Relaxed point defects in LiGaO2 (Fd-3m)

Each is one defect in a periodic cell, named by the atoms that it adds and removes. Nearby atoms may have rearranged, and its site needn't be the most stable one. Unless it was free, the lattice is the bulk crystal's, which may come from another functional.

One interstitial H atom (Ga24HLi24O48, charge +1), loosely relaxed in r2SCAN:
97
Lattice="8.2422 -4.1211 4.1211 8.2422 4.1211 -4.1211 4.1211 8.2422 4.1211" pbc="T T T"
H 9.75 5.642 -2.608
O 10.314 6.193 -2.051
O 6.25 2.124 -2.006
O 8.194 4.07 -1.996
Li 10.468 3.862 -1.899
O 8.185 2.121 -0.078
O 6.248 4.054 -0.068
O 14.49 4.054 -0.064
O 12.253 6.229 -0.111
O 10.353 8.133 -0.108
Li 0.007 0.012 0.006
Ga 12.364 0.005 -0.002
Li 10.284 2.011 0.034
Ga 6.197 2.057 -0.012
Ga 14.427 2.056 0.002
Ga 8.24 4.116 -0.005
Li 12.387 4.117 0.023
Li 6.132 6.173 0.044
Ga 12.357 8.233 -0.008
O 6.114 0.064 0.066
O 14.366 0.068 0.068
O 4.19 1.997 0.067
O 12.428 1.999 0.062
O 10.242 4.189 0.063
O 8.309 6.122 0.065
Ga 10.289 6.17 0.068
O 12.42 10.229 0.054
Li 10.287 0.038 2.012
O 4.191 0.067 2
O 12.428 0.065 1.995
Ga 4.192 2.049 2.048
O 6.143 1.991 1.992
O 14.344 2.006 2.005
O 8.307 4.186 1.99
Li 14.372 4.169 2.045
O 16.554 4.189 2
O 10.234 6.116 2.018
O 12.414 8.295 1.98
O 14.359 10.218 1.993
Li 8.288 10.292 2.009
Ga 12.36 10.299 2.048
O 6.254 -2.001 2.13
O 8.188 -0.073 2.125
Ga 6.199 -0.012 2.059
Ga 14.425 0.002 2.056
Li 8.241 2.057 2.06
O 10.362 2.122 2.12
Ga 12.359 2.061 2.058
O 4.015 4.011 2.11
Li 6.211 4.113 2.066
Ga 10.3 4.113 2.07
O 12.292 4.061 2.124
O 6.237 6.244 2.128
Ga 8.231 6.177 2.072
Li 12.357 6.186 2.09
O 14.48 6.243 2.116
Ga 16.476 6.195 2.057
Ga 6.18 8.242 2.061
O 8.177 8.175 2.126
Li 10.309 8.233 2.088
Ga 14.415 8.235 2.055
O 16.414 8.18 2.12
Li 16.224 2.232 2.23
Li 10.476 -1.891 3.864
O 16.424 6.248 4.049
O 8.199 -1.993 4.078
Ga 8.242 -0.004 4.118
Li 12.39 0.026 4.118
Li 6.211 2.06 4.117
Ga 10.302 2.074 4.112
O 12.295 2.126 4.06
Li 8.242 4.12 4.122
O 10.365 4.06 4.058
Ga 12.365 4.125 4.124
Li 16.482 4.148 4.145
Ga 6.172 6.178 4.116
O 8.168 6.24 4.063
Li 10.307 6.175 4.123
Ga 14.423 6.181 4.117
Li 18.552 6.215 4.113
O 6.249 8.19 4.072
Ga 8.24 8.233 4.119
Li 12.362 8.23 4.115
O 14.485 8.176 4.05
O 10.246 0.067 4.191
O 8.31 1.99 4.186
O 6.103 4.173 4.173
O 14.361 4.186 4.184
O 12.427 6.118 4.186
O 10.239 2.019 6.115
O 12.433 4.189 6.124
O 14.374 6.123 6.104
Ga 10.294 0.07 6.172
Li 12.359 2.094 6.188
Li 10.306 4.125 6.179
Li 8.288 6.126 6.163
Ga 12.37 6.175 6.185

One interstitial H atom (Ga24HLi24O48, charge -1), loosely relaxed in r2SCAN:
97
Lattice="8.2422 -4.1211 4.1211 8.2422 4.1211 -4.1211 4.1211 8.2422 4.1211" pbc="T T T"
O 6.313 2.135 -2.061
Ga 8.265 2.077 -2.078
Ga 6.191 4.111 -2.065
O 8.189 4.064 -1.997
Li 10.287 4.161 -2.044
O 9.858 6.46 -1.796
O 4.347 1.996 -0.192
Ga 6.225 2.034 -0.053
O 8.2 2.123 -0.068
O 14.501 4.045 -0.079
O 6.26 4.05 -0.072
Li 12.359 4.085 -0.088
O 12.273 6.251 -0.073
Li 0.032 0.012 0.017
Ga 4.133 0.04 0.039
O 6.19 0.033 0.028
Ga 12.365 0.002 0.002
Li 10.31 2.061 -0.011
Ga 14.434 2.051 -0.021
Li 4.116 4.045 -0.035
Ga 8.243 4.131 0.002
O 10.237 4.195 0.046
Li 6.166 6.149 0.04
Ga 10.245 6.227 0.007
O 10.377 8.263 0.015
Ga 12.344 8.255 0.003
Li 10.321 10.307 0.013
O 14.365 0.059 0.058
O 12.438 1.985 0.062
Li 2.044 2.075 0.057
O 12.455 10.247 0.051
O 8.21 6.098 0.164
H 3.032 1.422 1.452
O 4.354 -0.212 1.983
Ga 6.225 -0.06 2.024
O 12.435 0.069 1.99
O 6.132 1.979 1.981
O 14.36 1.993 1.989
Li 6.187 4.12 2.046
O 8.325 4.144 2.007
Ga 10.317 4.117 2.042
Li 14.406 4.152 2.035
O 16.443 4.299 1.982
O 10.249 6.107 1.988
Ga 16.466 6.219 2.041
O 12.441 8.311 1.997
O 14.366 10.233 1.991
Li 8.277 10.273 2.022
O 6.323 -2.08 2.116
O 8.198 -0.07 2.121
Li 10.307 -0.008 2.058
Ga 4.212 2.09 2.082
Li 8.267 2.06 2.054
O 10.386 2.115 2.114
Ga 12.378 2.058 2.056
Li 16.328 2.111 2.113
O 4.027 4.053 2.123
O 12.312 4.051 2.118
Ga 18.483 4.141 2.108
Li 4.132 6.179 2.063
O 6.219 6.222 2.134
Ga 8.231 6.163 2.09
Li 12.354 6.186 2.053
O 14.461 6.275 2.117
O 8.178 8.147 2.119
Ga 6.205 8.226 2.061
Ga 14.416 8.248 2.057
O 16.42 8.188 2.116
Li 10.296 8.258 2.057
O 10.386 4.047 4.047
O 8.184 6.204 4.035
O 6.251 8.16 4.045
O 8.188 -1.996 4.058
Ga 8.237 0.004 4.131
Li 6.187 2.058 4.103
Ga 10.313 2.051 4.117
O 12.308 2.116 4.053
Li 8.248 4.109 4.09
Ga 12.375 4.114 4.119
Li 16.459 4.113 4.124
Ga 6.199 6.177 4.115
Li 10.315 6.183 4.104
Ga 14.425 6.185 4.113
O 16.413 6.262 4.058
Li 12.366 8.229 4.1
O 14.489 8.185 4.059
O 10.227 0.06 4.198
O 8.317 2.02 4.154
O 6.109 4.171 4.177
O 14.363 4.187 4.179
O 12.441 6.109 4.176
O 10.236 2.004 6.116
O 12.455 4.162 6.113
Li 8.29 6.13 6.137
O 14.366 6.113 6.111
Li 10.34 4.109 6.185
Ga 12.395 6.158 6.188

One interstitial H atom (Ga24HLi24O48, atomic moments summing to 0.7 μB), loosely relaxed in r2SCAN:
97
Lattice="8.2422 -4.1211 4.1211 8.2422 4.1211 -4.1211 4.1211 8.2422 4.1211" pbc="T T T"
H 9.332 5.15 -3.084
Ga 6.184 4.114 -2.053
O 6.247 2.111 -1.991
Li 10.397 4.053 -1.987
O 8.139 4.005 -1.945
O 10.443 6.31 -1.936
O 6.248 4.053 -0.05
O 14.492 4.077 -0.068
Li 8.256 0.005 0.003
Ga 12.385 0.001 0
Ga 6.198 2.059 0.002
O 8.193 2.111 -0.049
Li 10.318 2.055 0.007
Ga 14.429 2.072 -0.011
Li 4.153 4.135 0.015
Ga 8.255 4.112 0.012
Li 12.396 4.14 0.016
Li 6.199 6.172 0.003
Ga 10.335 6.193 0.016
O 12.337 6.254 -0.044
Li 8.278 8.249 0.007
O 10.395 8.2 -0.046
Ga 12.389 8.247 0.004
Li 10.319 10.3 0.01
O 6.136 0.063 0.063
O 14.378 0.068 0.064
O 4.201 1.996 0.067
O 12.443 1.998 0.062
O 10.26 4.187 0.065
O 8.333 6.114 0.06
O 12.453 10.243 0.069
O 4.201 0.07 1.995
O 12.441 0.065 1.996
O 6.138 1.999 1.999
O 14.379 1.998 1.993
O 8.332 4.18 1.996
O 16.572 4.19 1.995
O 10.265 6.113 1.996
Ga 6.212 8.232 2.043
O 12.451 8.308 2.002
O 14.381 10.239 1.997
Li 8.275 10.29 2.047
O 6.248 -1.991 2.106
Ga 6.198 0.003 2.058
O 8.194 -0.049 2.109
Li 10.317 0.01 2.05
Ga 4.157 2.073 2.07
Li 8.257 2.058 2.055
O 10.389 2.124 2.124
Ga 12.385 2.061 2.059
Li 16.459 2.113 2.112
Ga 2.093 4.142 2.072
O 4.096 4.079 2.132
Li 6.202 4.125 2.056
Ga 10.326 4.118 2.059
O 12.322 4.057 2.124
Li 14.442 4.128 2.059
Li 4.156 6.179 2.057
O 6.274 6.229 2.105
Ga 8.266 6.177 2.056
Li 12.391 6.186 2.062
Ga 16.508 6.184 2.061
O 14.514 6.251 2.128
O 8.216 8.171 2.104
Li 10.321 8.249 2.056
Ga 14.445 8.245 2.063
O 16.442 8.179 2.124
Ga 12.375 10.291 2.071
O 8.143 -1.943 4.003
O 8.217 6.228 4.049
O 6.322 8.12 3.995
Li 10.39 -1.991 4.057
Ga 8.254 0.015 4.111
Li 6.199 2.065 4.127
Ga 10.328 2.061 4.119
O 12.322 2.126 4.055
Li 8.268 4.122 4.118
O 10.392 4.054 4.054
Ga 12.387 4.12 4.119
Ga 6.213 6.168 4.112
Li 10.32 6.175 4.117
Ga 14.448 6.184 4.122
O 16.443 6.248 4.056
Ga 8.277 8.235 4.112
O 14.51 8.178 4.056
O 10.259 0.069 4.187
O 8.33 2.001 4.186
O 6.144 4.187 4.19
O 14.384 4.186 4.178
O 12.451 6.117 4.181
O 10.264 2.005 6.118
O 12.451 4.188 6.112
O 14.379 6.115 6.113
Li 10.321 4.122 6.176
Li 8.276 6.165 6.165
Ga 12.374 6.191 6.167
Li 12.336 4.077 8.198

One interstitial H atom (Ga24HLi24O48, charge +1), loosely relaxed in HSE06:
97
Lattice="8.2422 -4.1211 4.1211 8.2422 4.1211 -4.1211 4.1211 8.2422 4.1211" pbc="T T T"
H 9.745 5.639 -2.616
Ga 6.185 4.121 -2.062
O 10.315 6.195 -2.05
O 6.248 2.124 -2.004
O 8.189 4.067 -1.995
Li 10.468 3.858 -1.897
O 8.18 2.12 -0.075
O 6.249 4.049 -0.066
O 14.493 4.058 -0.068
O 12.252 6.231 -0.114
O 10.357 8.13 -0.114
Li 0.009 0.016 0.008
Ga 12.361 0.004 -0.002
Li 10.282 2.01 0.037
Ga 6.193 2.053 -0.014
Ga 14.429 2.062 -0.001
Ga 8.241 4.116 -0.012
Li 12.389 4.116 0.023
Li 6.131 6.171 0.044
Ga 12.358 8.233 -0.006
Li 8.242 8.269 0.026
O 6.111 0.064 0.067
O 14.361 0.074 0.07
O 4.191 1.998 0.069
O 12.43 1.994 0.064
O 10.239 4.192 0.066
O 8.312 6.119 0.068
Ga 10.292 6.17 0.066
O 12.422 10.226 0.057
Li 10.285 0.039 2.011
O 4.19 0.066 1.998
O 12.43 0.067 1.992
Ga 4.194 2.044 2.047
O 6.143 1.991 1.991
O 14.342 2.003 2.001
O 8.31 4.19 1.985
Li 14.371 4.169 2.044
O 16.556 4.191 2.001
O 10.234 6.115 2.015
O 12.417 8.299 1.979
O 14.352 10.213 1.991
Li 8.287 10.291 2.008
Ga 8.244 -2.063 2.068
O 6.253 -2.001 2.13
O 8.182 -0.07 2.129
Ga 6.193 -0.016 2.057
Li 8.242 2.06 2.062
O 10.365 2.124 2.124
Ga 12.361 2.061 2.058
O 4.012 4.007 2.113
Li 6.213 4.114 2.068
Ga 10.3 4.113 2.068
O 12.291 4.058 2.125
O 6.24 6.246 2.128
Ga 8.23 6.178 2.071
Li 12.358 6.187 2.092
O 14.483 6.244 2.119
Ga 16.476 6.193 2.057
Ga 6.185 8.244 2.066
O 8.178 8.171 2.129
Li 10.311 8.234 2.088
Ga 14.417 8.232 2.054
O 16.415 8.176 2.121
Ga 12.355 10.304 2.052
Li 16.221 2.235 2.232
Li 10.477 -1.889 3.859
O 16.424 6.25 4.048
O 14.485 8.173 4.049
O 8.192 -1.989 4.073
Ga 8.244 -0.006 4.122
Li 12.391 0.028 4.119
Li 6.212 2.064 4.119
Ga 10.3 2.068 4.115
O 12.292 2.129 4.058
Li 8.243 4.122 4.121
O 10.368 4.053 4.055
Ga 12.366 4.125 4.121
Ga 6.174 6.182 4.116
O 8.169 6.243 4.058
Li 10.31 6.173 4.122
Ga 14.426 6.181 4.116
Li 18.553 6.218 4.114
O 6.251 8.185 4.069
Ga 8.237 8.238 4.122
Li 12.36 8.229 4.117
O 10.245 0.068 4.192
O 8.312 1.99 4.189
O 6.102 4.178 4.174
O 14.359 4.188 4.19
O 12.432 6.115 4.191
O 10.239 2.019 6.117
O 12.438 4.193 6.118
O 14.368 6.122 6.099
Ga 10.292 0.071 6.168
Li 12.359 2.096 6.19
Li 10.309 4.124 6.179
Li 8.288 6.123 6.161

One interstitial H atom (Ga24HLi24O48, atomic moments summing to 0.7 μB), loosely relaxed in HSE06:
97
Lattice="8.2422 -4.1211 4.1211 8.2422 4.1211 -4.1211 4.1211 8.2422 4.1211" pbc="T T T"
H 9.328 5.15 -3.085
Ga 6.189 4.114 -2.051
O 6.252 2.112 -1.991
Li 10.404 4.047 -1.983
O 8.149 4.008 -1.948
O 10.439 6.304 -1.94
O 8.194 2.113 -0.052
O 6.252 4.053 -0.05
O 14.496 4.072 -0.07
Li 8.258 0.007 0.003
Ga 6.199 2.064 -0.001
Li 10.321 2.053 0.009
Ga 14.429 2.069 -0.007
Li 4.156 4.135 0.014
Ga 8.258 4.115 0.013
Li 12.4 4.139 0.015
Li 6.196 6.173 0.006
Ga 10.333 6.192 0.019
O 12.335 6.256 -0.047
O 10.394 8.198 -0.046
Ga 12.385 8.247 0.003
Li 8.276 8.251 0.01
Li 10.319 10.297 0.01
O 6.135 0.069 0.065
O 14.377 0.067 0.066
O 4.204 1.994 0.068
O 12.448 1.995 0.066
O 10.262 4.186 0.065
O 8.332 6.114 0.063
O 12.455 10.241 0.069
Li 10.32 0.013 2.05
O 4.204 0.07 1.991
O 12.448 0.069 1.992
O 6.135 1.997 1.993
O 14.376 1.995 1.994
O 8.331 4.183 1.994
O 16.572 4.193 1.995
O 10.261 6.113 1.996
Ga 6.212 8.233 2.04
O 12.455 8.31 2
O 14.383 10.236 1.996
Li 8.279 10.291 2.047
O 6.254 -1.99 2.111
O 8.194 -0.051 2.112
Ga 6.198 0.002 2.06
Ga 4.157 2.071 2.07
Li 8.257 2.058 2.053
O 10.392 2.127 2.126
Ga 12.384 2.063 2.06
Li 16.452 2.118 2.117
Ga 2.09 4.141 2.073
O 4.092 4.075 2.133
Li 6.199 4.125 2.056
Ga 10.325 4.12 2.058
O 12.319 4.055 2.126
Li 14.44 4.128 2.059
Li 4.153 6.175 2.056
O 6.273 6.23 2.107
Ga 8.264 6.181 2.058
Li 12.388 6.186 2.061
O 14.511 6.249 2.128
Ga 16.502 6.185 2.06
O 8.214 8.172 2.106
Li 10.32 8.25 2.056
Ga 14.449 8.243 2.065
O 16.443 8.177 2.127
Ga 12.379 10.29 2.068
O 8.149 -1.946 4.006
O 8.214 6.229 4.049
O 6.318 8.123 3.999
Li 10.396 -1.987 4.051
Ga 8.256 0.018 4.115
Li 6.196 2.063 4.126
Ga 10.323 2.063 4.118
O 12.318 2.128 4.053
Li 8.266 4.122 4.118
O 10.391 4.053 4.052
Ga 12.383 4.123 4.119
Ga 6.213 6.165 4.112
Li 10.317 6.177 4.119
Ga 14.445 6.185 4.119
O 16.44 6.251 4.055
Ga 8.278 8.233 4.111
O 14.514 8.177 4.058
Ga 16.506 8.244 4.118
O 10.26 0.071 4.189
O 8.329 2.001 4.186
O 6.14 4.186 4.192
O 14.378 4.189 4.18
O 12.449 6.118 4.18
O 10.257 2.002 6.115
O 12.451 4.187 6.111
O 14.382 6.116 6.11
Li 10.32 4.122 6.175
Li 8.281 6.164 6.166
Ga 12.378 6.188 6.163
Li 12.331 4.07 8.192

One interstitial H atom (Ga24HLi24O48, charge -1), relaxed in HSE06:
97
Lattice="8.2422 -4.1211 4.1211 8.2422 4.1211 -4.1211 4.1211 8.2422 4.1211" pbc="T T T"
O 6.316 2.136 -2.062
Ga 6.19 4.11 -2.066
O 8.184 4.06 -1.993
Li 10.287 4.171 -2.041
O 9.841 6.472 -1.787
O 4.355 1.985 -0.187
Ga 6.23 2.032 -0.058
O 8.198 2.127 -0.073
O 6.261 4.046 -0.075
O 14.503 4.041 -0.082
Li 12.358 4.081 -0.098
O 12.269 6.251 -0.088
Li 0.034 0.013 0.019
Ga 4.145 0.039 0.038
O 6.196 0.034 0.029
Ga 12.365 0.001 0
Li 10.309 2.062 -0.013
Ga 14.434 2.05 -0.02
Li 4.114 4.037 -0.038
Ga 8.24 4.133 0.003
Li 6.165 6.147 0.044
Ga 10.24 6.228 0.004
O 10.383 8.265 0.016
Ga 12.345 8.254 0.004
Li 10.32 10.306 0.013
O 14.363 0.062 0.06
O 12.439 1.981 0.063
Li 2.043 2.077 0.073
O 10.232 4.2 0.051
O 12.458 10.246 0.051
O 8.203 6.096 0.174
H 3.032 1.421 1.461
O 4.365 -0.212 1.972
Ga 6.234 -0.063 2.023
O 12.437 0.07 1.985
O 6.118 1.977 1.976
O 14.355 1.99 1.987
Li 6.191 4.125 2.045
O 8.326 4.148 2.006
Ga 10.316 4.117 2.043
Li 14.405 4.154 2.034
O 16.437 4.307 1.979
O 10.245 6.105 1.982
Li 12.354 6.185 2.045
Ga 16.464 6.219 2.041
O 12.445 8.315 1.994
O 14.365 10.234 1.987
Li 8.278 10.272 2.029
Ga 12.387 10.319 2.04
O 6.328 -2.08 2.119
O 8.198 -0.074 2.125
Li 10.307 -0.009 2.06
Ga 4.219 2.092 2.081
Li 8.26 2.062 2.055
O 10.384 2.118 2.116
Ga 12.374 2.057 2.055
Li 16.322 2.114 2.118
O 4.023 4.039 2.124
O 12.308 4.048 2.116
Ga 18.477 4.141 2.109
Li 4.132 6.172 2.063
O 6.219 6.225 2.139
Ga 8.23 6.166 2.091
O 14.461 6.278 2.118
O 8.176 8.147 2.127
Ga 6.206 8.228 2.064
Ga 14.417 8.248 2.057
O 16.418 8.183 2.118
Li 10.298 8.257 2.056
O 12.304 2.116 4.049
O 10.39 4.045 4.045
O 8.183 6.211 4.032
O 8.184 -1.995 4.057
Ga 8.236 0.004 4.132
Li 6.19 2.059 4.108
Ga 10.311 2.051 4.115
Li 8.25 4.109 4.089
Ga 12.377 4.113 4.117
Li 16.46 4.111 4.123
Ga 6.199 6.18 4.116
Li 10.32 6.182 4.103
Ga 14.427 6.183 4.115
O 16.411 6.264 4.054
O 6.264 8.166 4.051
Li 12.37 8.228 4.098
O 14.493 8.183 4.057
O 10.223 0.066 4.202
O 8.317 2.018 4.155
O 6.108 4.176 4.178
O 14.364 4.188 4.184
O 12.446 6.104 4.179
O 10.231 2 6.112
O 12.459 4.16 6.111
Li 8.293 6.135 6.134
O 14.363 6.109 6.111
Li 10.342 4.11 6.185
Ga 12.396 6.156 6.191
